Relaxed surfaces of LiMoO2 (P-1)

Miller indices refer to the conventional cell with roughly a = 5.8 Å, b = 5.8 Å, c = 5.4 Å, alpha = 105.7°, beta = 74.3°, gamma = 120.0°. A slab's termination, or an adsorbate's site, needn't be the most stable one. Unless it was free, the lattice is the bulk crystal's, which may come from another functional.

A (001) slab (12 Li, 12 Mo and 24 O atoms), relaxed in r2SCAN with the first 20 atoms held:
48
Lattice="5.6508 0 0 2.7823 4.9831 0 0 0 30.2255" pbc="T T F"
Li 2.836 1.622 12.505
Li 5.662 1.622 12.505
Li 4.228 4.113 12.505
Li 7.053 4.113 12.505
O 4.241 0.834 13.631
O 1.475 0.703 13.732
O 2.805 3.327 13.871
O 5.688 3.239 14.003
Mo 2.975 0.074 15.107
Mo 5.587 0.145 15.08
Mo 1.531 2.229 15.145
Mo 4.144 2.3 15.119
O 4.213 4.117 16.222
O 7.095 4.03 16.355
O 5.643 1.671 16.494
O 2.877 1.54 16.594
Li 1.456 0.752 17.72
Li 4.282 0.752 17.72
Li 2.847 3.244 17.72
Li 5.673 3.244 17.72
Li 5.59 4.903 7.741
Li 2.831 4.86 7.777
O 2.787 1.676 8.431
O 5.69 1.534 8.556
O 7.011 4.189 8.649
O 4.24 4.121 8.771
Mo 1.533 0.941 9.914
Mo 4.138 1.013 9.876
Mo 2.697 3.14 9.891
Mo 5.735 3.073 9.917
O 8.418 4.969 11.006
O 5.652 4.883 11.148
O 4.195 2.541 11.275
O 1.43 2.417 11.379
O 2.816 4.955 18.841
O 5.702 4.817 18.942
O 4.255 2.419 19.103
O 1.485 2.337 19.225
Mo 4.158 4.226 20.261
Mo 7.204 4.158 20.295
Mo 2.975 1.343 20.398
Mo 5.596 1.405 20.371
O 5.654 3.24 21.368
O 2.891 3.158 21.531
O 1.441 0.702 21.76
O 4.322 0.594 21.851
Li 5.633 4.68 22.521
Li 2.878 4.688 22.598

A (001) slab (12 Li, 12 Mo and 24 O atoms), relaxed in r2SCAN with the first 16 atoms held:
48
Lattice="5.6508 0 0 2.7823 4.9831 0 0 0 29.0996" pbc="T T F"
Li 2.836 1.622 12.505
Li 5.662 1.622 12.505
Li 4.228 4.113 12.505
Li 7.053 4.113 12.505
O 4.241 0.834 13.631
O 1.475 0.703 13.732
O 2.805 3.327 13.871
O 5.688 3.239 14.003
Mo 2.975 0.074 15.107
Mo 5.587 0.145 15.08
Mo 1.531 2.229 15.145
Mo 4.144 2.3 15.119
O 4.213 4.117 16.222
O 7.095 4.03 16.355
O 5.643 1.671 16.494
O 2.877 1.54 16.594
Li 4.269 2.613 7.424
Li 7.042 2.614 7.421
Li 2.853 0.019 7.52
Li 2.813 4.974 7.56
O 2.831 1.77 8.34
O 5.66 1.673 8.418
O 4.252 4.207 8.591
O 7.031 4.211 8.586
Mo 1.508 1.01 9.842
Mo 4.161 1.016 9.842
Mo 5.656 3.134 9.92
Mo 2.818 3.2 9.901
O 0.013 0.017 10.994
O 5.625 4.933 11.098
O 1.431 2.457 11.32
O 4.22 2.475 11.309
Li 2.859 3.293 17.668
Li 1.499 0.832 17.833
Li 4.273 0.776 17.755
Li 5.726 3.277 17.752
O 4.301 2.465 18.911
O 2.835 4.942 18.864
O 5.65 4.939 19.129
O 1.467 2.435 19.191
Mo 5.539 1.481 20.298
Mo 4.036 4.008 20.279
Mo 3.071 1.662 20.411
Mo 7.213 4.22 20.383
O 1.47 0.729 21.335
O 5.632 3.253 21.273
O 4.287 0.737 21.729
O 2.763 3.21 21.664
